Relaxed structures from a DFT study of these cases:
- an O vacancy near the interface of amorphous SiO2 on amorphous InGaZnO4
- an O vacancy with added 2 H near the interface of amorphous SiO2 on amorphous InGaZnO4

They can include metastable forms and reference structures, such as a clean host or a free molecule. Learned potentials proposed many of the starting structures, and made any amorphous part.

A periodic cell (Ga20H2In20O149Si35Zn20, charge +4), relaxed in r2SCAN:
246
Lattice="11 0 0 0 11 0 0 0 26.3236" pbc="T T T"
Si 9.372 10.101 0.122
O 7.7 10.091 0.216
O 4.644 10.278 0.315
O 6.77 1.92 0.381
Zn 8.802 2.096 0.459
Zn 0.529 5.772 0.514
O 1.646 7.419 0.521
O 9.95 0.553 0.609
Ga 6.26 0.19 0.709
O 2.011 2.41 0.744
O 4.69 3.7 0.71
O 1.879 10.32 0.71
In 5.485 5.815 0.977
O 9.625 5.953 1.053
O 6.783 7.464 1.128
O 10.063 9.005 1.103
In 0.868 0.885 1.644
Ga 0.954 8.707 1.827
Zn 2.97 3.752 1.898
In 8.745 7.551 1.927
O 9.191 3.179 2.015
O 1.127 4.776 2.166
O 6.099 0.018 2.496
Zn 4.506 9.659 2.498
O 4.339 5.588 2.68
Ga 10.732 3.713 2.813
O 2.637 8.646 2.779
O 10.925 7.535 3.066
O 0.55 10.321 3.111
Zn 7.949 2.467 3.202
O 3.47 0.174 3.251
O 0.557 2.133 3.339
O 6.206 3.003 3.489
O 3.464 3.076 3.615
Zn 3.661 7.197 3.599
O 8.212 8.661 3.643
Ga 5.414 4.616 3.846
Zn 0.831 5.985 3.792
Zn 7.382 10.38 3.817
In 4.999 1.38 3.941
O 6.953 5.741 3.89
O 5.116 8.468 4.043
Ga 2.2 10.116 4.019
O 8.558 0.943 4.21
O 10.323 4.608 4.435
In 10.613 0.728 4.689
Zn 6.784 7.562 4.667
O 2.42 6.302 4.844
In 10.005 8.314 4.785
Ga 2.474 2.329 4.953
O 6.177 0.087 5.236
In 8.399 5.1 5.248
O 1.698 0.695 5.329
O 4.815 4.858 5.6
O 2.552 9.172 5.573
Zn 4.986 9.513 5.736
O 10.599 9.954 5.846
O 4.144 2.019 5.864
O 8.62 7.094 5.865
Ga 3.036 5.019 6.1
O 0.218 7.093 6.109
O 7.338 3.501 6.177
O 1.779 3.644 6.15
In 7.808 1.318 6.297
O 10.023 1.941 6.326
Zn 10.804 3.721 6.285
Ga 1.941 7.638 6.371
O 6.126 8.046 6.646
Ga 5.514 3.638 6.86
In 1.808 10.547 7.132
O 9.428 4.902 7.25
O 3.097 6.446 7.318
Ga 4.355 1.028 7.448
O 4.199 10.201 7.405
O 8.016 10.523 7.43
Ga 9.98 6.744 7.458
O 5.996 1.849 7.552
Zn 5.145 6.667 7.61
Ga 7.419 8.78 7.733
Zn 9.877 9.937 7.657
O 3.866 3.912 7.915
O 6.327 5.106 8.071
O 1.661 8.655 8.13
O 2.65 1.241 8.196
Ga 7.953 4.046 8.238
Zn 10.272 1.68 8.349
O 9.128 8.181 8.324
Ga 2.297 3.015 8.418
O 0.231 0.006 8.506
O 8.403 2.223 8.458
O 0.481 3.278 8.649
O 0.327 6.208 8.8
Ga 6.683 1.414 9.252
In 2.277 6.947 9.29
O 4.377 7.617 9.273
In 4.667 9.668 9.446
O 6.704 8.972 9.461
O 4.934 0.725 9.65
Ga 10.748 4.677 9.593
H 6.477 5.686 9.672
Zn 4.715 3.973 9.789
O 6.482 3.22 9.885
O 8.9 4.665 9.851
Zn 0.971 9.594 9.889
O 2.955 3.064 10.261
O 7.617 0.582 10.625
O 6.497 6.012 10.629
In 8.3 9.586 10.624
O 3.63 5.571 10.65
O 2.912 10.038 10.714
In 3.144 1.087 10.866
Ga 4.881 6.906 10.91
O 10.31 10.04 10.864
O 1.494 7.943 11.015
O 9.881 2.218 11.319
In 7.877 2.575 11.342
O 0.408 4.914 11.348
Ga 8.201 5.597 11.287
Zn 2.379 4.377 11.571
O 9.105 7.081 11.714
Ga 10.652 0.611 11.789
O 1.335 1.286 11.973
O 4.751 8.271 12.091
In 0.159 6.932 12.212
O 6.146 2.515 12.504
Zn 10.5 3.633 12.518
O 8.311 4.337 12.647
O 7.56 9.34 12.596
In 2.728 8.85 12.692
O 3.777 1.313 12.913
O 2.058 6.781 13.349
Zn 8.532 7.904 13.442
Ga 5.79 9.149 13.415
O 9.95 10.897 13.408
O 6.021 0.057 13.499
Zn 7.975 0.091 13.526
Si 5.277 1.516 13.495
O 2.273 4.088 13.461
O 10.407 8.233 13.735
O 1.379 9.993 13.8
In 1.977 1.881 13.908
O 10.934 2.565 14.059
In 7.008 3.493 14.247
O 0.086 5.397 14.164
Si 10.841 9.735 14.192
O 8.355 1.879 14.26
Si 1.869 5.454 14.255
O 6.707 7.698 14.362
O 4.159 9.304 14.416
O 5.372 2.353 14.858
Si 9.701 2.348 15.058
O 8.637 6.356 15.223
O 6.281 5.181 15.283
Si 9.937 5.353 15.368
O 9.212 3.892 15.477
Si 7.036 6.657 15.543
O 2.723 5.56 15.624
O 10.305 9.871 15.724
O 2.16 2.111 15.873
H 5.62 4.807 15.933
Si 4.167 9.805 15.99
O 5.505 10.684 16.222
O 10.027 1.42 16.309
O 2.856 10.637 16.402
O 10.853 5.749 16.571
O 7.987 10.854 16.675
Si 9.605 10.902 16.764
O 4.45 3.933 16.918
O 4.323 8.527 16.947
O 6.58 7.099 16.997
Si 2.515 1.1 17.061
Si 3.315 5.115 17.096
Si 6.542 0.29 17.303
O 6.351 1.912 17.402
Si 5.195 7.503 17.818
O 3.805 1.593 17.921
Si 4.984 2.678 17.877
O 1.972 4.772 17.924
O 4.211 6.221 17.872
Si 0.481 5.43 18.01
O 1.317 1.005 18.123
O 10.13 10.592 18.242
O 0.527 6.908 18.623
O 10.468 4.402 18.687
O 6.341 10.647 18.775
Si 0.082 0.622 19.07
O 5.741 8.116 19.209
O 5.318 3.306 19.324
O 10.117 1.882 19.393
Si 10.319 3.38 19.927
O 2.595 7.948 19.873
Si 5.803 9.616 19.899
Si 1.12 7.308 20.056
O 4.273 9.901 20.35
O 0.637 10.976 20.42
O 3.123 4.115 20.481
Si 4.709 3.941 20.67
O 0.685 3.383 20.78
O 9.04 3.904 20.774
O 0.175 8.396 20.767
O 5.318 5.426 20.914
O 1.201 5.948 20.912
Si 3.358 8.771 21.051
Si 1.758 4.475 21.242
O 6.648 9.715 21.272
Si 0.716 9.763 21.462
O 4.171 7.681 21.935
O 2.244 9.518 21.95
O 4.99 3.018 21.962
Si 5.103 6.392 22.193
Si 8.808 3.919 22.365
O 6.562 6.944 22.572
O 7.504 3.066 22.743
O 10.813 10.075 22.736
O 6.006 0.826 22.829
O 1.992 4.474 22.831
Si 6.699 10.366 22.78
O 8.988 8.109 22.864
Si 6.048 2.417 23.017
O 10.185 3.37 23.006
O 8.662 5.423 23.021
O 8.276 10.646 23.064
Si 8.003 6.897 23.255
O 4.446 5.472 23.392
Si 9.442 9.592 23.384
O 6.069 9.438 23.939
Si 2.999 4.976 23.97
O 5.623 2.801 24.549
Si 10.626 3.409 24.554
O 2.426 6.299 24.724
O 0.77 2.29 24.791
O 7.79 6.958 24.878
O 3.025 3.671 24.959
O 9.73 9.607 24.971
O 2.915 9.037 25.09
O 3.009 0.873 25.193
O 10.952 4.888 25.169
O 9.177 3.143 25.291
Si 2.256 2.32 25.45
In 6.312 8.385 25.626
In 8.757 5.229 25.68
Si 2.845 7.52 25.703
Si 3.102 10.418 25.943
Si 5.912 3.213 26.08
O 6.845 4.561 26.212
O 4.409 7.244 26.168

A periodic cell (Ga20H2In20O149Si35Zn20, charge +4), relaxed in r2SCAN:
246
Lattice="11 0 0 0 11 0 0 0 26.3236" pbc="T T T"
Si 9.392 10.101 0.109
O 7.719 10.086 0.215
O 4.66 10.272 0.309
O 6.792 1.914 0.435
Zn 8.826 2.09 0.47
Zn 0.535 5.766 0.507
O 1.661 7.409 0.528
O 9.968 0.547 0.62
Ga 6.276 0.176 0.722
O 2.015 2.4 0.746
O 4.703 3.685 0.73
O 1.899 10.306 0.721
In 5.492 5.81 0.981
O 9.632 5.949 1.051
O 6.787 7.462 1.121
O 10.085 8.992 1.074
In 0.886 0.872 1.655
Ga 0.972 8.699 1.825
Zn 2.98 3.737 1.907
In 8.752 7.557 1.908
O 9.204 3.189 2.02
O 1.143 4.772 2.161
Zn 4.508 9.651 2.519
O 6.091 10.997 2.508
O 4.349 5.584 2.688
Ga 10.752 3.709 2.813
O 2.651 8.636 2.796
O 10.945 7.528 3.06
O 0.554 10.308 3.117
Zn 7.949 2.477 3.188
O 3.465 0.17 3.266
O 0.563 2.125 3.345
O 6.207 2.991 3.511
O 3.456 3.074 3.634
Zn 3.678 7.188 3.621
O 8.226 8.671 3.619
Ga 5.431 4.614 3.849
Zn 0.862 5.985 3.787
Zn 7.394 10.384 3.819
O 6.967 5.74 3.872
In 4.997 1.37 3.962
Ga 2.197 10.108 4.033
O 5.129 8.461 4.071
O 8.557 0.957 4.207
O 10.361 4.605 4.438
In 10.605 0.734 4.696
Zn 6.811 7.566 4.671
In 10.018 8.32 4.767
O 2.435 6.287 4.869
Ga 2.475 2.315 4.97
In 8.432 5.114 5.215
O 6.198 0.083 5.252
O 1.675 0.692 5.348
O 4.84 4.85 5.603
O 2.552 9.173 5.59
O 8.622 7.105 5.828
Zn 4.997 9.518 5.756
O 10.565 9.962 5.841
O 4.119 1.965 5.872
Ga 3.071 5.02 6.132
O 0.23 7.115 6.111
O 7.382 3.532 6.181
O 1.803 3.633 6.206
In 7.807 1.337 6.295
O 10.008 1.952 6.337
Zn 10.816 3.726 6.295
Ga 1.955 7.636 6.391
O 6.143 8.066 6.672
Ga 5.571 3.693 6.897
O 9.462 4.938 7.227
In 1.835 10.557 7.153
O 3.12 6.464 7.34
O 4.197 10.212 7.421
Ga 4.374 1.043 7.483
O 6.01 1.897 7.547
Ga 10.007 6.767 7.464
O 8.019 10.575 7.487
Zn 5.167 6.7 7.654
Ga 7.431 8.819 7.748
Zn 9.887 9.96 7.662
O 3.884 3.938 7.902
O 6.359 5.122 8.082
O 2.655 1.265 8.235
Ga 8.011 4.111 8.214
O 1.669 8.666 8.156
O 9.137 8.198 8.303
Zn 10.259 1.7 8.357
Ga 2.279 3.056 8.353
O 0.242 0.032 8.505
O 8.401 2.29 8.505
O 0.461 3.303 8.636
O 0.354 6.225 8.809
Ga 6.688 1.471 9.263
In 2.292 6.962 9.327
O 4.393 7.62 9.318
O 6.709 8.994 9.473
In 4.674 9.675 9.466
O 4.94 0.742 9.611
Ga 10.761 4.698 9.614
H 6.499 5.702 9.742
Zn 4.677 4.009 9.803
O 8.906 4.761 9.832
Zn 0.959 9.594 9.898
O 6.415 3.234 9.956
O 2.913 3.113 10.219
O 7.587 0.646 10.672
In 3.079 1.118 10.745
O 3.629 5.59 10.694
O 6.517 6.041 10.685
In 8.265 9.642 10.651
O 2.916 10.057 10.713
O 10.278 10.07 10.825
Ga 4.889 6.916 10.969
O 1.5 7.974 11.061
O 9.86 2.287 11.303
Ga 8.246 5.659 11.315
In 7.852 2.648 11.367
O 0.417 4.932 11.36
Zn 2.38 4.356 11.604
Ga 10.589 0.659 11.704
O 9.129 7.14 11.783
O 1.284 1.301 11.878
O 4.777 8.313 12.114
In 0.184 6.929 12.264
O 6.159 2.592 12.636
Zn 10.503 3.66 12.557
O 8.387 4.354 12.62
O 7.571 9.429 12.615
In 2.732 8.885 12.712
O 3.741 1.352 12.807
Si 5.209 1.528 13.421
O 2.105 6.781 13.383
O 9.935 10.991 13.373
O 5.982 0.114 13.546
O 2.256 4.041 13.476
Zn 8.591 8.024 13.511
Ga 5.802 9.183 13.465
Zn 7.955 0.171 13.553
O 10.503 8.352 13.711
O 1.404 10.201 13.807
In 1.861 1.647 13.865
O 10.91 2.558 14.113
O 0.108 5.423 14.142
Si 10.856 9.863 14.172
O 8.262 1.969 14.329
In 7.002 3.672 14.286
Si 1.913 5.426 14.262
O 4.113 9.321 14.414
O 6.813 7.995 14.537
O 5.197 2.38 14.84
O 6.25 5.407 14.837
Si 9.644 2.414 15.095
O 8.7 6.457 15.134
Si 9.951 5.426 15.341
H 4.409 2.562 15.389
Si 7.039 6.662 15.438
O 9.205 3.973 15.476
O 2.746 5.479 15.643
O 10.316 9.985 15.698
O 2.485 1.824 15.762
Si 4.161 9.668 16.03
O 5.428 10.656 16.239
O 9.937 1.492 16.359
O 10.877 5.77 16.552
O 2.823 10.365 16.598
O 7.94 10.851 16.614
O 4.472 8.332 16.846
Si 9.554 10.948 16.758
O 4.269 3.696 17.013
O 6.69 6.899 16.987
Si 2.55 0.905 17.09
Si 3.331 5.029 17.119
Si 6.503 0.229 17.3
O 6.266 1.843 17.421
Si 5.317 7.329 17.781
O 4.299 6.073 17.89
O 1.227 1.004 17.994
O 3.78 1.384 18.048
Si 4.9 2.545 18.003
O 1.956 4.805 17.953
Si 0.457 5.426 18.005
O 10.056 10.601 18.236
O 10.453 4.364 18.651
O 0.432 6.885 18.662
O 6.38 10.55 18.757
Si 0.06 0.61 19.034
O 5.805 8.01 19.172
O 10.116 1.865 19.414
O 5.277 3.183 19.425
Si 10.315 3.374 19.918
O 2.553 7.884 19.855
Si 5.825 9.508 19.865
Si 1.066 7.284 20.072
O 4.283 9.797 20.265
O 0.689 10.95 20.345
O 3.117 4.161 20.514
Si 4.688 3.908 20.734
O 0.683 3.384 20.771
O 9.037 3.9 20.768
O 0.15 8.401 20.772
O 5.37 5.364 20.95
O 1.143 5.947 20.963
Si 3.351 8.71 21.004
Si 1.735 4.483 21.263
O 6.63 9.653 21.261
Si 0.732 9.766 21.43
O 4.166 7.628 21.897
O 2.26 9.497 21.905
O 4.921 3.001 22.048
Si 5.119 6.364 22.198
Si 8.793 3.911 22.357
O 6.565 6.946 22.59
O 7.474 3.073 22.728
O 10.822 10.108 22.695
O 6.011 0.805 22.791
Si 6.699 10.339 22.752
O 1.979 4.458 22.853
O 9.009 8.105 22.869
Si 6.038 2.389 23.036
O 10.166 3.353 23.004
O 8.661 5.417 23.014
O 8.277 10.632 23.017
Si 8.016 6.896 23.256
O 4.448 5.463 23.405
Si 9.459 9.603 23.356
O 6.079 9.434 23.935
Si 3 4.962 23.979
Si 10.622 3.399 24.548
O 5.65 2.733 24.587
O 2.427 6.285 24.734
O 0.775 2.288 24.787
O 7.809 6.957 24.88
O 9.748 9.65 24.945
O 3.039 3.657 24.968
O 2.923 9.027 25.092
O 3.006 0.86 25.194
O 10.947 4.879 25.165
O 9.177 3.13 25.293
Si 2.259 2.31 25.451
In 6.317 8.379 25.619
In 8.761 5.22 25.682
Si 2.854 7.509 25.704
Si 3.115 10.408 25.945
Si 5.928 3.192 26.107
O 6.848 4.552 26.214
O 4.419 7.232 26.163

A periodic cell (Ga20H2In20O149Si35Zn20, charge +4), relaxed in r2SCAN:
246
Lattice="11 0 0 0 11 0 0 0 26.3236" pbc="T T T"
Si 9.331 10.139 0.11
O 7.634 10.004 0.194
O 4.69 10.283 0.26
O 6.766 1.936 0.443
Zn 0.498 5.827 0.53
O 1.587 7.498 0.506
O 9.782 0.567 0.608
Ga 6.297 0.2 0.718
Zn 8.857 2.167 0.656
O 4.697 3.76 0.667
O 2.166 2.528 0.789
O 2.001 10.413 0.818
In 5.439 5.818 0.868
O 9.596 6.017 1.039
O 6.684 7.478 1.146
O 10.039 9.035 1.108
Ga 0.922 8.819 1.799
In 8.671 7.596 1.879
Zn 3.064 3.927 1.952
In 1.854 1.04 2.182
O 9.146 3.304 2.199
O 1.15 4.817 2.181
Zn 4.582 9.519 2.492
O 6.071 10.922 2.502
O 4.353 5.516 2.668
O 2.699 8.543 2.775
Ga 10.776 3.719 2.853
O 10.989 7.607 3.095
O 6.071 2.972 3.212
O 0.707 10.334 3.178
O 3.486 0.034 3.303
Zn 7.911 2.608 3.435
O 0.601 2.179 3.457
O 3.253 2.666 3.464
Zn 3.707 7.108 3.638
O 8.198 8.626 3.649
Ga 5.606 4.646 3.756
Zn 0.887 6.047 3.763
Zn 7.456 10.389 3.771
In 5.042 1.322 3.949
O 7.071 5.77 3.897
O 5.128 8.394 4.136
Ga 2.271 9.874 4.087
O 8.597 0.94 4.177
O 10.438 4.695 4.476
In 10.668 0.688 4.618
Zn 6.832 7.556 4.728
In 9.998 8.294 4.787
O 2.445 6.28 4.915
Ga 2.521 2.276 5.096
O 6.25 0.036 5.245
In 8.482 5.098 5.319
O 1.737 0.642 5.439
O 4.849 4.744 5.457
O 7.398 3.317 5.602
O 2.61 9.113 5.689
Zn 5.072 9.494 5.795
O 10.222 10.027 5.819
O 4.226 1.98 5.902
O 8.649 7.084 5.929
Ga 3.173 5.05 6.146
In 7.973 1.302 6.232
Zn 10.903 3.776 6.205
O 0.239 7.195 6.193
O 10.178 1.98 6.253
O 1.923 3.64 6.305
Ga 1.983 7.59 6.479
Ga 5.725 3.6 6.673
O 6.183 8.06 6.777
In 2.038 10.587 7.23
O 9.532 4.881 7.304
O 3.145 6.428 7.412
O 6.208 1.915 7.474
Ga 9.99 6.773 7.501
O 4.263 10.242 7.451
Ga 4.567 1.072 7.569
O 6.589 4.995 7.708
Zn 9.909 10.04 7.71
Zn 5.321 6.581 7.783
Ga 7.46 8.831 7.847
O 7.911 10.698 7.773
O 4.124 4.001 7.922
Zn 10.517 1.813 8.232
O 1.76 8.693 8.225
O 2.826 1.369 8.334
O 8.621 2.256 8.347
O 9.188 8.277 8.339
Ga 2.492 3.193 8.371
O 0.355 0.073 8.451
Ga 8.04 4.05 8.466
O 0.683 3.362 8.801
O 0.348 6.335 8.911
Ga 7.074 1.206 9.074
In 2.317 7.023 9.427
O 4.459 7.533 9.359
O 5.181 0.704 9.535
In 4.784 9.623 9.497
Ga 10.789 4.751 9.622
O 6.768 8.852 9.588
O 6.77 3.14 9.785
Zn 5.092 4.025 9.768
O 8.947 4.884 9.882
Zn 0.986 9.649 9.851
O 3.282 3.263 10.261
In 3.199 1.207 10.635
O 2.989 10.15 10.607
O 7.752 0.532 10.692
In 8.35 9.474 10.751
O 10.323 10.079 10.765
O 6.185 5.636 10.932
O 3.254 5.979 11.131
Ga 4.896 6.884 11.066
O 9.864 2.339 11.234
O 1.478 8.149 11.176
Ga 7.988 5.633 11.296
In 7.833 2.501 11.441
O 0.408 4.98 11.4
Ga 10.6 0.708 11.585
Zn 2.344 4.272 11.562
O 1.325 1.329 11.744
O 8.958 7.128 11.761
O 4.78 8.447 12.045
In 0.068 6.997 12.131
O 6.039 2.566 12.537
Zn 10.381 3.723 12.518
H 2.661 6.404 12.481
O 8.326 4.32 12.603
In 2.77 9.238 12.581
O 7.589 9.395 12.701
O 3.698 1.197 12.778
O 9.925 0.023 13.264
O 2.102 6.61 13.319
Si 5.155 1.482 13.383
O 5.979 0.105 13.531
Zn 7.954 0.14 13.548
O 2.183 3.929 13.457
Ga 5.779 9.184 13.472
Zn 8.55 7.952 13.585
O 10.487 8.365 13.643
In 1.793 1.649 13.798
O 1.355 10.292 13.789
O 10.84 2.578 14.046
Si 10.804 9.896 14.095
O 8.196 1.974 14.234
In 6.91 3.678 14.198
O 0.061 5.428 14.178
Si 1.794 5.272 14.274
O 4.047 9.35 14.374
O 6.71 7.962 14.56
O 5.124 2.385 14.767
O 6.166 5.375 14.852
Si 9.572 2.418 15.022
O 8.625 6.451 15.125
H 4.351 2.526 15.35
O 9.116 3.961 15.43
Si 9.87 5.406 15.355
Si 6.942 6.632 15.453
O 2.629 5.417 15.632
O 10.211 9.993 15.604
O 2.418 1.806 15.712
Si 4.087 9.67 16
O 5.351 10.66 16.202
O 9.867 1.493 16.281
O 7.866 10.861 16.544
O 10.757 5.72 16.594
O 2.749 10.355 16.576
Si 9.479 10.956 16.694
O 4.415 8.318 16.783
O 4.202 3.692 16.995
O 6.606 6.858 17.002
Si 2.479 0.903 17.056
Si 3.24 5.002 17.121
Si 6.435 0.231 17.256
O 6.196 1.844 17.373
Si 5.223 7.324 17.765
O 1.869 4.763 17.95
O 4.183 6.083 17.863
O 1.158 1.004 17.962
O 3.714 1.38 18.01
Si 4.838 2.54 17.983
Si 0.385 5.423 18.04
O 9.984 10.617 18.169
O 0.428 6.919 18.609
O 10.383 4.401 18.742
O 6.329 10.545 18.707
Si 10.986 0.608 19.001
O 5.709 8.024 19.142
O 10.059 1.873 19.391
O 5.236 3.171 19.399
O 2.531 7.906 19.839
Si 5.772 9.523 19.836
Si 10.257 3.359 19.971
Si 1.053 7.282 20.039
O 4.238 9.84 20.248
O 0.588 10.911 20.303
O 3.059 4.042 20.498
Si 4.641 3.887 20.719
O 0.624 3.339 20.822
O 1.133 5.897 20.848
O 0.123 8.36 20.778
O 8.997 3.866 20.851
O 5.242 5.383 20.895
Si 3.313 8.746 20.992
Si 1.699 4.446 21.249
O 6.604 9.664 21.21
Si 0.667 9.751 21.419
O 4.145 7.673 21.877
O 2.209 9.527 21.878
O 4.939 3.015 22.036
Si 5.073 6.383 22.159
Si 8.777 3.885 22.446
O 6.555 6.902 22.494
O 10.766 10.084 22.689
Si 6.655 10.319 22.722
O 5.97 0.787 22.769
O 7.469 3.03 22.801
O 1.947 4.528 22.829
O 8.973 8.075 22.869
Si 6.014 2.366 23.048
O 8.228 10.598 23.016
O 10.147 3.342 23.099
O 8.619 5.396 23.1
Si 7.955 6.89 23.261
O 4.413 5.51 23.388
Si 9.411 9.574 23.374
O 6.011 9.377 23.855
Si 2.961 5.024 23.965
O 5.599 2.704 24.588
Si 10.614 3.417 24.646
O 2.386 6.356 24.707
O 0.784 2.332 24.88
O 3.021 3.722 24.942
O 7.698 6.98 24.875
O 9.691 9.599 24.96
O 2.855 9.102 25.089
O 3.029 0.924 25.218
O 10.952 4.926 25.188
O 9.19 3.177 25.423
Si 2.282 2.373 25.492
In 6.253 8.445 25.621
In 8.746 5.266 25.662
Si 2.785 7.58 25.69
Si 3.127 10.463 25.948
Si 5.931 3.199 26.087
O 6.841 4.567 26.151
O 4.342 7.297 26.168

A periodic cell (Ga20H2In20O149Si35Zn20, charge +4), relaxed in r2SCAN:
246
Lattice="11 0 0 0 11 0 0 0 26.3236" pbc="T T T"
Si 9.29 10.199 0.114
O 7.618 10.145 0.194
O 6.659 1.985 0.436
O 4.553 10.403 0.39
Zn 0.5 5.856 0.475
O 9.812 0.664 0.631
O 1.613 7.52 0.552
Ga 6.205 0.253 0.739
Zn 8.652 2.243 0.713
O 4.586 3.805 0.743
O 1.783 10.429 0.7
O 2.088 2.474 0.844
In 5.417 5.87 0.95
O 9.611 6.039 1.066
O 6.788 7.48 1.124
O 9.996 9.124 1.119
In 0.743 1.009 1.576
Ga 0.917 8.852 1.835
In 8.746 7.612 1.97
Zn 2.89 3.829 2.079
O 1.022 4.847 2.132
O 8.957 3.38 2.22
Zn 4.471 9.787 2.494
O 6.138 10.969 2.53
O 2.656 8.819 2.74
O 4.425 5.699 2.756
Ga 10.593 3.839 2.87
O 10.892 7.706 3.115
O 0.594 10.444 3.123
O 0.403 2.214 3.237
O 5.92 3.044 3.265
O 3.52 0.381 3.388
Zn 3.632 7.318 3.51
Zn 7.836 2.769 3.611
Zn 0.755 6.086 3.683
O 8.185 8.584 3.749
Zn 7.526 10.384 3.779
Ga 5.546 4.725 3.881
O 2.983 3.676 4.045
Ga 2.237 10.232 4.036
In 5.232 1.286 4.09
O 7.079 5.792 4.065
O 5.057 8.557 4.054
O 8.583 0.985 4.169
O 10.324 4.797 4.497
In 10.652 0.783 4.627
Zn 6.655 7.599 4.632
O 2.347 6.462 4.727
In 9.97 8.321 4.925
Ga 2.597 2.312 5.179
O 6.34 10.965 5.303
O 1.724 0.737 5.411
O 7.389 3.24 5.553
O 4.896 4.919 5.641
Ga 3.025 4.994 5.629
O 2.48 9.226 5.575
In 8.285 5.196 5.686
Zn 5.055 9.488 5.798
O 4.309 2.032 5.942
O 10.234 10.106 5.859
O 10.259 2.065 6.237
Zn 10.94 3.873 6.167
O 0.227 7.196 6.237
In 8.033 1.243 6.27
O 8.616 7.262 6.289
Ga 1.999 7.628 6.358
O 1.962 3.656 6.481
O 6.079 7.949 6.671
Ga 5.697 3.543 6.755
O 3.058 6.303 7.203
In 2.039 10.591 7.208
O 9.642 4.884 7.349
O 4.241 10.212 7.42
O 6.271 1.831 7.494
O 6.84 4.911 7.55
Zn 5.13 6.375 7.486
Ga 4.625 1.019 7.657
Ga 10.093 6.783 7.657
Ga 7.543 8.556 7.696
O 7.92 10.535 7.73
Zn 9.9 10.048 7.781
O 1.805 8.659 8.144
Zn 10.646 1.826 8.2
O 4.353 3.949 8.153
O 2.888 1.371 8.327
O 8.704 2.12 8.29
Ga 2.62 3.226 8.371
O 0.403 0.051 8.458
Ga 8.111 3.903 8.523
O 9.28 8.277 8.557
O 0.813 3.281 8.925
O 0.395 6.255 9
Ga 7.158 1.053 9.065
In 2.358 6.955 9.261
O 4.448 7.353 9.258
In 4.825 9.489 9.431
O 5.248 0.577 9.53
O 6.767 8.643 9.457
Ga 10.873 4.64 9.683
O 6.904 3.009 9.785
Zn 1.081 9.579 9.844
O 9.04 4.765 9.898
Zn 5.197 3.807 10.001
O 3.35 3.148 10.391
O 7.868 0.361 10.64
In 8.423 9.254 10.594
O 3.059 10.016 10.601
In 3.245 1.078 10.685
O 10.399 9.932 10.749
O 6.245 5.489 10.9
Ga 5.045 6.813 10.941
O 1.549 7.99 11.042
O 9.891 2.222 11.171
O 3.351 5.879 11.194
Ga 8.045 5.477 11.31
Ga 10.611 0.582 11.516
In 7.862 2.315 11.503
O 0.507 4.859 11.476
Zn 2.354 4.132 11.625
O 1.346 1.173 11.737
O 9.01 6.994 11.705
H 2.934 6.324 11.978
O 4.839 8.3 11.994
In 0.125 6.936 12.089
O 5.991 2.477 12.371
Zn 10.361 3.603 12.475
O 8.36 4.188 12.607
In 2.798 8.922 12.609
O 7.62 9.275 12.559
O 3.704 1.135 12.822
O 9.977 10.927 13.236
O 2.085 6.843 13.347
O 6.034 0.038 13.425
Zn 7.994 0.027 13.428
Si 5.192 1.447 13.403
Ga 5.835 9.13 13.389
Zn 8.538 7.841 13.503
O 2.449 4.211 13.639
O 10.452 8.249 13.602
In 1.769 1.235 13.809
O 1.361 10.067 13.786
O 10.95 2.508 13.957
O 8.293 1.891 14.112
H 3.182 3.809 14.148
Si 10.78 9.757 14.078
In 6.843 3.526 14.241
O 0.15 5.445 14.218
O 4.122 9.298 14.326
Si 1.839 5.624 14.376
O 6.766 7.936 14.529
O 5.206 2.336 14.735
O 6.226 5.345 14.748
Si 9.663 2.342 14.921
O 8.656 6.379 15.106
Si 9.908 5.35 15.344
O 9.219 3.876 15.368
Si 6.975 6.583 15.407
O 10.166 9.879 15.577
O 2.196 1.811 15.671
O 2.662 5.692 15.74
Si 4.158 9.681 15.943
O 9.958 1.405 16.176
O 5.407 10.676 16.165
O 2.802 10.387 16.453
O 10.735 5.694 16.62
O 7.887 10.897 16.581
Si 9.5 10.91 16.658
O 4.466 8.349 16.773
Si 2.478 0.915 16.982
O 4.182 3.828 16.974
O 6.611 6.813 16.955
Si 6.443 0.3 17.238
Si 3.256 5.133 17.197
O 6.22 1.916 17.335
Si 5.286 7.367 17.757
O 3.73 1.439 17.869
Si 4.83 2.618 17.867
O 1.228 0.93 17.989
O 1.875 4.852 17.996
O 4.209 6.176 17.979
Si 0.357 5.431 18.07
O 10.031 10.576 18.128
O 0.321 6.923 18.659
O 6.292 10.649 18.712
O 10.397 4.374 18.776
Si 0.019 0.561 18.977
O 5.815 8.093 19.107
O 5.17 3.192 19.341
O 10.102 1.836 19.359
O 2.462 7.886 19.846
Si 5.761 9.585 19.813
Si 10.268 3.307 19.978
Si 0.983 7.274 20.074
O 4.2 9.809 20.185
O 0.577 10.882 20.311
O 3.039 4.102 20.527
Si 4.625 3.891 20.684
O 8.974 3.753 20.846
O 0.084 8.354 20.847
O 0.613 3.318 20.872
O 5.277 5.365 20.905
O 1.064 5.889 20.885
Si 3.29 8.728 20.961
O 6.534 9.744 21.229
Si 1.669 4.453 21.277
Si 0.667 9.748 21.441
O 4.14 7.662 21.839
O 2.213 9.515 21.883
O 4.91 3.001 22
Si 5.071 6.382 22.147
Si 8.743 3.883 22.43
O 6.537 6.936 22.517
O 10.782 10.115 22.721
Si 6.638 10.37 22.745
O 5.949 0.829 22.875
O 7.408 3.104 22.862
O 1.915 4.547 22.864
O 8.958 8.127 22.89
O 8.645 5.433 22.976
O 8.224 10.65 22.982
Si 5.957 2.42 23.078
O 10.082 3.315 23.138
Si 7.971 6.895 23.221
O 4.39 5.524 23.385
Si 9.4 9.63 23.363
O 6.045 9.417 23.909
Si 2.939 5.064 23.979
O 5.49 2.796 24.603
Si 10.552 3.45 24.673
O 2.391 6.402 24.739
O 7.73 6.952 24.845
O 0.721 2.369 24.972
O 2.961 3.782 24.996
O 9.662 9.713 24.962
O 2.876 9.14 25.117
O 2.967 0.976 25.215
O 10.88 4.974 25.162
Si 2.248 2.428 25.535
O 9.15 3.205 25.494
In 6.33 8.415 25.618
In 8.685 5.286 25.739
Si 2.808 7.621 25.723
Si 3.041 10.525 25.967
Si 5.799 3.261 26.119
O 6.754 4.601 26.196
O 4.37 7.347 26.197
